Relaxed structures from a DFT study of an O vacancy holding one H in amorphous In-Zn oxide (In:Zn = 5:1)

They can include metastable forms and reference structures, such as a clean host or a free molecule. Learned potentials proposed many of the starting structures, and made any amorphous part.

A periodic cell (HIn60O101Zn12, charge +1), relaxed in HSE06:
174
Lattice="13.2983 0 0 0 13.2983 0 0 0 13.2983" pbc="T T T"
O 5.923 11.207 0.067
Zn 6.282 13.136 0.238
In 12.537 5.339 0.299
In 6.821 5.428 0.438
O 11.085 6.913 0.39
In 7.93 10.427 0.386
In 0.781 11.699 0.358
O 0.78 0.612 0.537
In 4.337 7.543 0.484
O 0.462 3.678 0.556
O 8.616 8.379 0.601
O 3.243 2.691 0.77
In 10.963 9.03 0.761
O 2.973 12.189 0.815
In 10.123 13.035 0.832
O 0.667 6.788 0.96
O 13.026 9.846 0.96
O 2.992 8.951 1.081
O 10.068 10.93 1.194
O 3.385 5.521 1.424
Zn 10.13 3.931 1.635
O 11.561 1.165 1.653
O 6.014 7.099 1.688
O 6.119 0.978 1.811
In 5.082 2.706 1.843
O 8.766 5.592 1.885
In 1.867 3.765 2.092
O 6.139 4.464 2.228
O 11.695 4.909 2.359
Zn 10.568 6.512 2.489
In 7.894 7.882 2.531
O 0.85 11.816 2.528
In 0.117 0.529 2.635
O 8.973 2.696 2.55
O 7.651 10.052 2.583
Zn 4.803 5.87 2.83
In 1.259 7.2 2.827
Zn 2.877 11.917 2.788
O 9.265 13.038 2.789
O 10.24 8.441 2.86
Zn 13.069 10.259 2.961
In 7.568 1.059 3.227
O 0.948 2.286 3.246
In 9.602 10.82 3.26
O 3.675 3.13 3.408
In 7.839 4.42 3.423
In 10.523 1.446 3.536
O 1.116 5.212 3.589
O 3.049 7.403 3.796
O 0.05 8.527 3.759
O 4.244 10.942 3.818
O 2.993 0.034 4.066
O 12.019 0.071 4.076
O 11.491 10.528 4.211
O 6.589 2.732 4.333
O 7.679 6.681 4.263
In 6.502 10.638 4.31
In 12.404 4.663 4.364
O 6.634 12.797 4.406
O 5.788 8.748 4.609
In 2.33 1.857 4.738
O 11.414 2.9 4.74
O 11.058 6.29 4.655
In 3.76 9.126 4.701
O 4.782 5.532 4.761
In 11.527 8.386 4.823
O 8.885 1.341 4.978
In 2.64 5.564 5.024
O 8.548 10.933 5.096
In 4.816 3.443 5.204
In 4.658 12.854 5.172
O 8.661 4.364 5.265
Zn 6.074 7.009 5.38
In 11.934 12.08 5.635
In 9.182 6.251 5.755
O 2.697 3.674 5.936
In 8.289 12.924 5.898
O 4.268 1.459 5.997
O 9.797 8.269 6.081
O 0.858 1.359 6.156
In 7.721 2.77 6.205
O 13.185 4.69 6.344
O 5.441 11.432 6.474
In 10.939 2.229 6.576
O 2.054 6.607 6.604
O 10.692 0.181 6.67
O 3.322 9.238 6.686
O 12.486 8.198 6.81
Zn 9.17 10.037 6.826
O 0.291 11.615 6.764
O 5.839 3.667 7.107
O 7.057 0.961 7.234
O 11.012 10.841 7.201
In 1.055 3.188 7.291
O 5.662 7.096 7.283
O 9.305 3 7.497
In 0.15 6.442 7.489
O 8.489 11.825 7.637
In 1.356 13.222 7.559
In 3.432 7.444 7.839
In 5.128 1.723 7.877
O 8.918 6.199 7.896
In 12.796 9.97 7.914
In 4.088 10.64 8.031
In 10.41 7.675 8.075
O 12.199 2.641 8.221
In 6.643 12.2 8.36
In 5.833 5.303 8.489
Zn 6.877 8.379 8.495
O 8.709 9.044 8.547
In 10.339 12.436 8.472
O 1.968 1.696 8.553
O 2.488 11.863 8.605
O 4.783 13.063 8.552
H 12.28 1.8 8.7
O 11.834 6.163 8.887
O 5.995 10.199 8.972
O 1.346 7.179 9.085
O 0.867 4.213 9.202
O 3.986 5.927 9.305
In 8.832 2.659 9.417
O 3.679 8.857 9.425
O 11.441 8.965 9.378
O 9.722 0.832 9.594
O 7.17 4.087 9.7
O 0.563 10.328 9.658
O 6.632 6.913 9.828
O 4.945 2.19 9.89
In 12.117 4.207 9.9
In 8.501 5.788 10.017
O 10.054 4.147 10.29
In 1.622 2.407 10.433
In 1.811 8.774 10.353
O 10.07 11.634 10.383
In 1.737 5.675 10.502
In 9.528 9.581 10.472
O 6.814 12.636 10.472
In 4.616 0.172 10.584
In 1.861 11.836 10.6
In 12.053 0.189 10.655
O 9.723 7.266 10.829
In 11.843 7.329 10.807
In 4.732 7.353 10.762
O 12.9 2.274 11.095
In 6.045 10.598 11.086
O 4.067 11.511 11.112
O 2.445 0.564 11.22
Zn 12.469 10.257 11.205
In 8.773 13.184 11.232
In 6.243 2.741 11.358
O 2.593 3.99 11.372
O 12.888 5.55 11.433
O 8.206 2.128 11.488
O 0.106 8.431 11.551
O 7.894 9.986 11.646
O 2.646 7.222 11.715
O 13.264 12.025 11.732
O 10.958 9.395 12.024
Zn 9.416 3.625 12.123
O 4.992 8.923 12.166
O 1.946 10.316 12.223
O 8.294 5.303 12.291
O 10.866 0.559 12.362
O 5.015 0.923 12.491
O 5.12 6.106 12.476
Zn 9.32 6.933 12.783
In 3.772 4.495 12.914
O 5.726 3.627 13.105
In 3.9 10.563 13.115
In 12.457 2.099 13.216
O 10.969 3.684 13.214
O 8.245 12.678 13.206
In 2.914 0.822 13.26
In 1.199 8.498 13.281

A periodic cell (HIn60O101Zn12, charge +1), relaxed in r2SCAN:
174
Lattice="13.2983 0 0 0 13.2983 0 0 0 13.2983" pbc="T T T"
O 5.915 11.219 0.083
In 12.526 5.31 0.231
Zn 6.29 13.137 0.237
O 11.07 6.877 0.336
In 0.699 11.693 0.317
In 7.946 10.438 0.385
O 0.495 3.674 0.521
In 6.834 5.45 0.474
In 4.289 7.53 0.501
O 0.743 0.622 0.559
O 8.648 8.4 0.553
In 10.931 9.01 0.742
O 3.236 2.699 0.79
O 2.9 12.176 0.803
O 0.648 6.75 0.916
O 12.999 9.813 0.931
In 10.155 13.063 0.908
O 2.921 8.942 1.11
O 10.089 10.938 1.232
O 3.387 5.535 1.44
O 11.485 1.361 1.745
Zn 10.491 3.39 1.718
O 5.979 7.132 1.705
O 6.149 1.017 1.761
In 5.085 2.726 1.86
O 8.63 5.748 1.898
In 1.868 3.803 2.083
O 6.128 4.484 2.285
O 11.68 4.818 2.301
Zn 10.51 6.39 2.372
In 7.919 7.818 2.509
O 0.731 11.824 2.493
In 0.093 0.59 2.646
O 8.986 2.665 2.64
O 7.635 10.001 2.551
In 1.286 7.223 2.761
O 10.242 8.36 2.828
Zn 2.73 11.852 2.751
O 9.258 13.01 2.84
Zn 4.818 5.933 2.876
Zn 13.013 10.228 2.915
In 7.557 1.045 3.213
O 0.845 2.388 3.289
In 9.553 10.802 3.29
O 3.643 3.13 3.421
In 7.883 4.415 3.425
O 1.109 5.241 3.563
O 3.079 7.35 3.748
In 10.449 1.338 3.781
O 0.081 8.532 3.752
O 4.093 10.906 3.801
O 2.817 0.031 3.968
O 12.004 0.003 4.055
In 6.39 10.544 4.201
O 11.458 10.483 4.196
O 6.447 12.732 4.16
O 6.586 2.68 4.349
In 12.435 4.644 4.285
O 7.641 6.651 4.312
O 11.027 6.226 4.607
O 5.674 8.681 4.576
In 2.282 1.882 4.73
In 11.502 8.319 4.749
In 3.647 9.08 4.723
O 11.366 2.923 4.75
O 4.78 5.517 4.798
In 2.636 5.551 5.012
In 4.507 12.785 5.045
O 8.79 1.118 5.119
O 8.401 10.866 5.09
In 4.811 3.423 5.207
O 8.671 4.282 5.309
Zn 6.059 6.994 5.412
In 12.033 12.015 5.591
In 9.16 6.222 5.744
O 4.172 1.388 5.921
In 7.744 12.782 5.859
O 2.66 3.674 5.954
O 9.774 8.272 6.034
O 0.828 1.32 6.183
In 7.675 2.679 6.254
O 13.104 4.663 6.319
O 5.535 11.496 6.37
O 2.035 6.691 6.534
In 11.086 2.754 6.731
O 3.331 9.299 6.724
O 0.371 11.566 6.732
O 12.449 8.195 6.769
Zn 9.142 10.053 6.78
O 11.279 0.459 6.891
O 5.748 3.606 7.142
O 10.997 10.931 7.135
H 12.112 0.677 7.347
O 6.858 0.935 7.27
In 1.024 3.163 7.319
O 5.64 7.109 7.305
In 0.152 6.446 7.449
In 1.494 13.201 7.513
O 9.248 2.92 7.556
O 8.508 11.925 7.602
In 3.414 7.472 7.847
In 4.804 1.693 7.9
O 8.917 6.179 7.886
In 12.793 9.964 7.885
In 10.412 7.675 8.023
In 4.189 10.702 8.031
O 12.357 2.667 8.297
O 2.356 1.721 8.441
In 10.326 12.487 8.435
In 5.805 5.276 8.493
Zn 6.883 8.384 8.478
O 8.705 9.07 8.489
In 6.73 12.316 8.532
O 2.487 11.804 8.598
O 4.769 12.965 8.608
O 11.845 6.139 8.837
O 1.368 7.211 9.047
O 6.073 10.255 8.979
O 1.018 4.209 9.189
O 3.959 5.933 9.324
O 11.433 8.98 9.333
O 3.729 8.883 9.444
In 8.872 2.66 9.503
O 0.529 10.352 9.647
O 9.928 0.874 9.688
O 7.158 4.076 9.722
In 12.184 4.121 9.849
O 6.641 6.926 9.818
O 4.908 2.171 9.935
In 8.503 5.783 10.006
In 1.766 2.413 10.338
O 10.085 4.179 10.316
In 1.821 8.811 10.333
O 10.053 11.644 10.33
In 9.524 9.578 10.44
In 1.809 5.688 10.48
In 4.613 0.166 10.645
In 12.053 0.323 10.593
In 1.84 11.849 10.591
O 6.848 12.715 10.593
In 11.856 7.281 10.742
O 9.727 7.292 10.789
In 4.752 7.369 10.773
O 13.018 2.232 11.066
In 6.025 10.582 11.121
O 4.06 11.496 11.135
O 2.441 0.563 11.218
Zn 12.434 10.278 11.16
In 8.856 13.195 11.31
In 6.253 2.75 11.367
O 2.644 3.989 11.375
O 12.922 5.51 11.374
O 8.241 2.126 11.528
O 0.077 8.431 11.495
O 7.902 10.02 11.629
O 2.646 7.254 11.728
O 13.225 12.079 11.668
O 10.937 9.457 12.013
Zn 9.429 3.689 12.169
O 4.986 8.928 12.208
O 1.909 10.316 12.203
O 8.29 5.316 12.272
O 10.918 0.548 12.413
O 4.993 0.931 12.542
O 5.135 6.113 12.478
Zn 9.305 6.948 12.737
In 3.799 4.493 12.928
O 5.762 3.63 13.139
In 3.868 10.558 13.141
In 12.538 2.072 13.168
O 11.021 3.629 13.174
In 1.162 8.475 13.236
In 2.899 0.829 13.28
O 8.269 12.688 13.269

A periodic cell (HIn60O101Zn12, charge +1), relaxed in HSE06:
174
Lattice="13.2983 0 0 0 13.2983 0 0 0 13.2983" pbc="T T T"
O 5.924 11.182 0.097
In 12.537 5.306 0.228
O 11.079 6.868 0.338
In 0.714 11.667 0.338
Zn 6.286 13.108 0.259
In 7.953 10.42 0.37
O 0.471 3.661 0.548
In 6.831 5.427 0.463
In 4.323 7.525 0.496
O 0.729 0.608 0.568
O 8.66 8.395 0.561
In 10.935 9.006 0.742
O 3.22 2.684 0.775
O 2.867 12.131 0.809
O 0.652 6.753 0.924
O 13.015 9.799 0.928
In 10.151 13.055 0.881
O 2.953 8.923 1.072
O 10.088 10.937 1.239
O 3.396 5.509 1.426
O 11.478 1.339 1.74
Zn 10.517 3.392 1.733
O 5.991 7.09 1.695
O 6.201 1.029 1.76
In 5.071 2.682 1.815
O 8.62 5.733 1.902
In 1.866 3.765 2.09
O 6.151 4.418 2.243
O 11.686 4.829 2.333
Zn 10.509 6.388 2.342
In 7.93 7.807 2.497
O 7.645 9.991 2.545
O 0.71 11.826 2.507
In 0.066 0.577 2.644
O 9.006 2.67 2.667
Zn 4.823 5.841 2.833
In 1.242 7.202 2.782
O 10.26 8.341 2.816
Zn 2.725 11.858 2.77
O 9.259 13.023 2.818
Zn 12.989 10.223 2.914
In 7.562 1.052 3.235
O 0.882 2.332 3.281
In 9.536 10.836 3.285
O 3.665 3.087 3.4
In 7.881 4.403 3.418
O 1.112 5.217 3.556
O 0.033 8.517 3.742
In 10.445 1.342 3.774
O 3.004 7.386 3.785
O 4.098 10.903 3.814
O 2.834 0.016 4.004
O 11.999 0.03 4.093
O 11.429 10.5 4.197
In 6.384 10.551 4.164
O 6.439 12.728 4.169
In 12.42 4.665 4.32
O 7.654 6.687 4.305
O 6.584 2.673 4.364
O 5.663 8.71 4.581
In 2.29 1.863 4.743
O 11.028 6.232 4.663
In 11.48 8.326 4.747
In 3.645 9.089 4.737
O 11.356 2.932 4.767
O 4.757 5.507 4.757
In 2.615 5.56 5.019
O 8.79 1.105 5.121
O 8.38 10.883 5.076
In 4.511 12.79 5.071
In 4.799 3.415 5.196
O 8.591 4.318 5.319
Zn 6.038 7 5.37
In 12.019 12.016 5.602
In 9.153 6.234 5.743
O 4.18 1.395 5.938
O 2.671 3.674 5.925
In 7.722 12.784 5.869
O 9.778 8.285 6.038
O 0.852 1.342 6.212
In 7.651 2.68 6.252
O 13.219 4.739 6.283
O 5.51 11.538 6.413
O 2.08 6.704 6.553
In 11.049 2.66 6.726
O 3.354 9.319 6.733
O 12.46 8.238 6.774
Zn 9.131 10.067 6.778
O 0.345 11.594 6.755
O 11.275 0.447 6.933
O 5.727 3.614 7.14
O 10.985 10.948 7.145
O 6.844 0.939 7.26
In 1.03 3.193 7.31
O 5.647 7.109 7.279
H 12.083 0.631 7.436
In 0.177 6.499 7.432
O 9.228 2.921 7.534
O 8.479 11.933 7.602
In 1.436 13.231 7.579
In 3.442 7.496 7.849
In 4.802 1.693 7.915
O 8.962 6.202 7.878
In 12.783 9.996 7.905
In 10.431 7.704 8.01
In 4.176 10.728 8.043
O 12.344 2.755 8.248
O 2.345 1.746 8.459
In 5.807 5.303 8.454
Zn 6.881 8.412 8.488
O 8.713 9.074 8.497
In 6.714 12.331 8.545
In 10.296 12.468 8.465
O 2.485 11.836 8.609
O 4.771 12.998 8.661
O 11.873 6.173 8.819
O 6.053 10.273 8.986
O 1.377 7.205 9.052
O 1.021 4.204 9.193
O 3.984 5.944 9.311
O 11.431 8.991 9.338
O 3.728 8.878 9.449
In 8.915 2.68 9.487
O 0.552 10.332 9.648
O 9.843 0.857 9.659
O 7.189 4.124 9.668
In 12.194 4.159 9.819
O 6.641 6.93 9.799
O 4.967 2.167 9.955
In 8.519 5.818 9.974
In 1.747 2.412 10.348
O 10.1 4.204 10.294
In 1.826 8.795 10.337
O 9.979 11.632 10.332
In 1.823 5.681 10.458
In 9.523 9.575 10.454
In 12.125 0.285 10.563
In 1.859 11.837 10.603
O 6.843 12.7 10.606
In 4.637 0.187 10.697
In 11.873 7.282 10.718
O 9.749 7.287 10.79
In 4.753 7.361 10.771
O 13.021 2.232 11.068
In 6.029 10.584 11.124
O 4.073 11.502 11.146
O 2.433 0.562 11.217
Zn 12.464 10.259 11.188
In 6.316 2.9 11.278
In 8.849 13.209 11.295
O 2.642 3.991 11.366
O 12.908 5.51 11.37
O 8.246 2.176 11.496
O 0.081 8.413 11.504
O 7.881 9.964 11.633
O 2.644 7.232 11.707
O 13.267 12.043 11.708
O 10.935 9.466 12.024
Zn 9.455 3.718 12.15
O 4.99 8.914 12.193
O 1.935 10.275 12.181
O 8.277 5.322 12.264
O 10.949 0.527 12.394
O 5.128 6.101 12.474
O 4.905 0.835 12.634
Zn 9.315 6.948 12.73
In 3.788 4.48 12.921
O 5.745 3.616 13.083
In 3.873 10.546 13.125
In 12.53 2.06 13.152
O 11.024 3.624 13.188
In 1.186 8.455 13.231
O 8.281 12.677 13.242
In 2.859 0.799 13.285

A periodic cell (HIn60O101Zn12, charge +1), relaxed in r2SCAN:
174
Lattice="13.2983 0 0 0 13.2983 0 0 0 13.2983" pbc="T T T"
In 2.945 0.824 0.062
O 5.971 11.224 0.094
In 12.539 5.294 0.255
O 11.063 6.85 0.345
In 0.716 11.69 0.327
Zn 6.357 13.148 0.264
In 7.977 10.432 0.372
O 0.504 3.65 0.545
In 6.836 5.452 0.483
In 4.265 7.512 0.501
O 8.633 8.382 0.535
O 0.753 0.594 0.563
O 3.257 2.707 0.842
In 10.918 8.979 0.764
O 2.894 12.144 0.816
O 0.621 6.786 0.913
O 12.991 9.839 0.905
In 10.182 13.069 0.885
O 2.927 8.964 1.097
O 10.083 10.93 1.213
O 3.379 5.57 1.437
O 11.478 1.363 1.718
Zn 10.485 3.377 1.709
O 5.963 7.139 1.71
O 6.137 0.992 1.803
O 8.608 5.723 1.894
In 5.076 2.699 1.967
In 1.856 3.775 2.133
O 6.085 4.492 2.275
O 11.688 4.778 2.324
Zn 10.494 6.335 2.388
In 7.914 7.813 2.497
O 7.636 10.001 2.539
O 0.739 11.809 2.505
In 0.099 0.581 2.648
O 8.981 2.675 2.646
In 1.27 7.21 2.769
O 10.223 8.325 2.805
Zn 2.728 11.846 2.78
O 9.255 13.01 2.818
Zn 4.788 5.944 2.892
Zn 12.994 10.236 2.923
In 7.545 1.036 3.236
O 0.827 2.366 3.341
In 9.538 10.832 3.28
In 7.835 4.398 3.425
O 3.594 3.152 3.46
O 1.085 5.235 3.561
O 0.025 8.516 3.72
In 10.449 1.344 3.782
O 3.047 7.378 3.773
O 4.079 10.91 3.837
O 2.875 0.093 3.9
O 11.986 13.271 3.997
O 11.427 10.468 4.181
In 6.373 10.553 4.172
O 6.449 12.709 4.223
O 6.512 2.672 4.32
In 12.401 4.598 4.344
O 7.623 6.676 4.295
O 10.971 6.183 4.578
O 5.648 8.721 4.644
In 11.447 8.287 4.712
In 2.234 1.84 4.821
O 11.336 2.888 4.848
O 4.744 5.534 4.812
In 3.616 9.094 4.784
In 2.581 5.548 5.043
O 8.731 1.16 5.061
O 8.382 10.855 5.079
In 4.494 12.809 5.083
In 4.776 3.437 5.239
O 8.483 4.306 5.35
Zn 6.043 6.998 5.395
In 11.948 12.028 5.595
In 9.131 6.191 5.742
O 4.14 1.408 5.938
In 7.839 12.788 5.868
O 2.668 3.68 5.992
O 9.738 8.23 6.022
O 0.744 1.366 6.263
In 7.624 2.657 6.287
O 13.266 4.756 6.274
O 2.076 6.764 6.544
O 5.427 11.54 6.471
O 10.972 0.222 6.73
O 12.396 8.104 6.722
In 11.16 2.274 6.788
O 3.264 9.354 6.778
Zn 9.077 9.997 6.763
O 0.276 11.564 6.769
O 10.908 10.804 7.098
O 6.802 0.899 7.234
O 5.699 3.593 7.18
In 1.019 3.215 7.344
O 5.637 7.133 7.302
O 9.289 2.799 7.501
In 0.205 6.463 7.479
O 8.429 11.851 7.629
In 12.679 9.885 7.771
In 0.912 0.023 7.862
In 4.627 1.708 7.949
O 8.948 6.141 7.884
In 3.439 7.511 7.874
In 10.419 7.644 8.01
In 4.115 10.777 8.063
O 12.383 2.72 8.33
In 10.29 12.437 8.357
O 2.355 1.78 8.482
In 5.811 5.298 8.47
Zn 6.843 8.424 8.478
O 8.695 9.023 8.493
In 6.629 12.349 8.463
O 2.328 11.851 8.67
O 4.667 12.995 8.709
H 1.392 10.892 8.821
O 11.883 6.181 8.863
O 6.036 10.276 8.985
O 1.406 7.223 9.087
O 1.033 4.266 9.215
O 11.445 8.984 9.332
O 0.707 10.246 9.336
O 3.985 5.962 9.353
In 8.998 2.659 9.459
O 3.762 8.915 9.476
O 10.089 0.858 9.673
O 7.221 4.112 9.652
In 12.208 4.193 9.84
O 6.659 6.94 9.81
O 4.97 2.22 9.974
In 8.528 5.805 9.983
O 10.123 4.21 10.308
O 10.191 11.619 10.285
In 1.795 2.468 10.374
In 1.879 8.821 10.373
In 9.533 9.57 10.405
In 12.175 0.386 10.462
In 1.84 5.716 10.518
O 6.912 12.737 10.542
In 4.757 0.245 10.738
In 2 11.973 10.744
O 9.745 7.294 10.79
In 11.882 7.332 10.765
In 4.8 7.382 10.789
O 13.051 2.274 11.079
In 6.061 10.605 11.107
Zn 12.358 10.359 11.246
O 4.125 11.564 11.194
O 2.504 0.657 11.294
In 6.371 2.938 11.285
In 8.946 13.181 11.258
O 8.307 2.141 11.44
O 2.665 4.028 11.418
O 12.945 5.571 11.407
O 0.078 8.587 11.458
O 7.951 10.083 11.606
O 13.289 12.039 11.592
O 2.643 7.288 11.785
O 10.909 9.414 12.026
Zn 9.464 3.71 12.147
O 5.029 8.939 12.214
O 1.974 10.33 12.175
O 8.279 5.3 12.252
O 11.021 0.487 12.365
O 5.143 6.106 12.479
O 4.989 0.891 12.665
Zn 9.309 6.931 12.726
In 3.844 4.46 12.974
O 5.812 3.614 13.121
In 12.545 2.052 13.155
O 11.036 3.622 13.171
In 1.162 8.496 13.231
In 3.929 10.555 13.177
O 8.319 12.725 13.219

A periodic cell (HIn60O101Zn12, charge +1), relaxed in HSE06:
174
Lattice="13.2983 0 0 0 13.2983 0 0 0 13.2983" pbc="T T T"
In 2.909 0.806 0.067
O 5.985 11.191 0.109
In 12.552 5.296 0.255
O 11.074 6.849 0.349
In 0.727 11.677 0.332
Zn 6.361 13.118 0.291
In 7.988 10.413 0.355
In 6.842 5.428 0.474
In 4.301 7.508 0.501
O 8.643 8.376 0.535
O 0.741 0.581 0.569
O 0.486 3.644 0.577
O 3.249 2.7 0.821
In 10.917 8.978 0.757
O 2.872 12.115 0.815
O 0.635 6.79 0.92
O 13.006 9.833 0.887
In 10.173 13.065 0.873
O 2.964 8.956 1.053
O 10.076 10.928 1.218
O 3.41 5.556 1.419
O 11.473 1.347 1.719
Zn 10.515 3.373 1.73
O 5.985 7.097 1.7
O 6.194 1.012 1.802
In 5.068 2.665 1.92
O 8.605 5.706 1.905
In 1.86 3.735 2.144
O 6.127 4.423 2.241
O 11.699 4.79 2.348
Zn 10.497 6.334 2.368
In 7.931 7.797 2.486
O 7.645 9.985 2.527
O 0.721 11.809 2.505
In 0.071 0.565 2.644
O 9.006 2.677 2.681
Zn 4.814 5.848 2.848
In 1.217 7.188 2.795
O 10.229 8.311 2.792
Zn 2.723 11.852 2.792
O 9.251 13.018 2.803
Zn 12.967 10.235 2.914
In 7.549 1.044 3.264
O 0.871 2.303 3.332
In 9.519 10.858 3.276
O 3.625 3.113 3.433
In 7.846 4.381 3.431
O 1.092 5.209 3.562
O 13.268 8.506 3.7
In 10.443 1.341 3.792
O 2.961 7.416 3.818
O 4.087 10.904 3.839
O 2.87 0.057 3.96
O 11.978 13.285 4.021
In 6.361 10.552 4.112
O 11.396 10.484 4.179
O 6.424 12.698 4.226
O 7.631 6.698 4.292
O 6.524 2.666 4.353
In 12.383 4.616 4.372
O 10.964 6.188 4.609
O 5.637 8.745 4.646
In 11.42 8.294 4.706
In 2.232 1.812 4.845
O 4.728 5.519 4.77
In 3.616 9.106 4.793
O 11.347 2.884 4.854
In 2.579 5.557 5.039
O 8.732 1.131 5.069
O 8.351 10.865 5.062
In 4.491 12.809 5.117
In 4.766 3.419 5.23
O 8.434 4.331 5.371
Zn 6.022 7.003 5.363
In 11.933 12.032 5.603
In 9.123 6.202 5.739
In 7.797 12.782 5.869
O 4.138 1.412 5.958
O 2.654 3.675 5.951
O 9.739 8.24 6.023
O 0.767 1.368 6.311
In 7.611 2.651 6.294
O 13.286 4.781 6.273
O 5.381 11.579 6.529
O 2.105 6.721 6.581
O 12.401 8.125 6.718
O 11.006 0.226 6.764
In 11.162 2.269 6.788
O 3.278 9.352 6.783
Zn 9.063 10.01 6.756
O 0.25 11.569 6.777
O 10.889 10.822 7.102
O 6.79 0.896 7.22
O 5.67 3.6 7.181
In 1.029 3.23 7.348
O 5.633 7.126 7.283
O 9.284 2.764 7.491
In 0.213 6.489 7.468
O 8.397 11.869 7.626
In 12.655 9.9 7.766
In 0.864 0.016 7.9
O 8.988 6.158 7.873
In 3.451 7.519 7.878
In 4.593 1.725 7.977
In 10.427 7.668 7.996
In 4.089 10.782 8.083
O 12.371 2.78 8.307
In 5.806 5.315 8.444
In 10.255 12.448 8.352
O 2.372 1.831 8.503
Zn 6.837 8.448 8.489
O 8.697 9.031 8.496
In 6.594 12.368 8.464
O 2.314 11.855 8.696
H 1.352 10.865 8.846
O 4.657 13.037 8.761
O 11.899 6.205 8.851
O 6.012 10.294 8.995
O 1.404 7.22 9.091
O 1.03 4.269 9.222
O 11.436 8.986 9.327
O 0.691 10.214 9.321
In 9.058 2.672 9.449
O 4.001 5.974 9.35
O 3.751 8.909 9.475
O 7.253 4.161 9.601
O 10.112 0.861 9.682
In 12.218 4.227 9.818
O 6.657 6.949 9.795
O 5.026 2.226 9.997
In 8.539 5.838 9.954
O 10.14 4.235 10.293
O 10.143 11.631 10.263
In 1.782 2.475 10.385
In 1.876 8.814 10.371
In 9.541 9.583 10.404
In 12.198 0.38 10.469
In 1.848 5.718 10.503
O 6.918 12.736 10.54
In 11.894 7.334 10.739
In 4.791 0.274 10.782
O 9.763 7.293 10.788
In 4.8 7.381 10.788
In 2.032 11.989 10.756
O 13.056 2.263 11.089
In 6.07 10.613 11.107
In 6.428 3.038 11.224
O 4.147 11.581 11.21
In 8.945 13.189 11.242
O 2.503 0.67 11.301
Zn 12.394 10.341 11.279
O 8.322 2.175 11.396
O 2.65 4.039 11.419
O 12.931 5.575 11.405
O 0.081 8.568 11.467
O 7.944 10.055 11.601
O 0.021 12.028 11.606
O 2.637 7.282 11.765
O 10.904 9.439 12.03
Zn 9.492 3.735 12.13
O 1.989 10.315 12.143
O 8.275 5.302 12.248
O 5.036 8.935 12.196
O 11.039 0.476 12.37
O 5.144 6.106 12.473
O 4.934 0.811 12.738
Zn 9.323 6.931 12.716
In 3.844 4.457 12.958
O 5.804 3.612 13.063
In 12.542 2.049 13.156
O 11.042 3.62 13.186
In 1.19 8.48 13.225
In 3.935 10.55 13.157
O 8.333 12.721 13.192
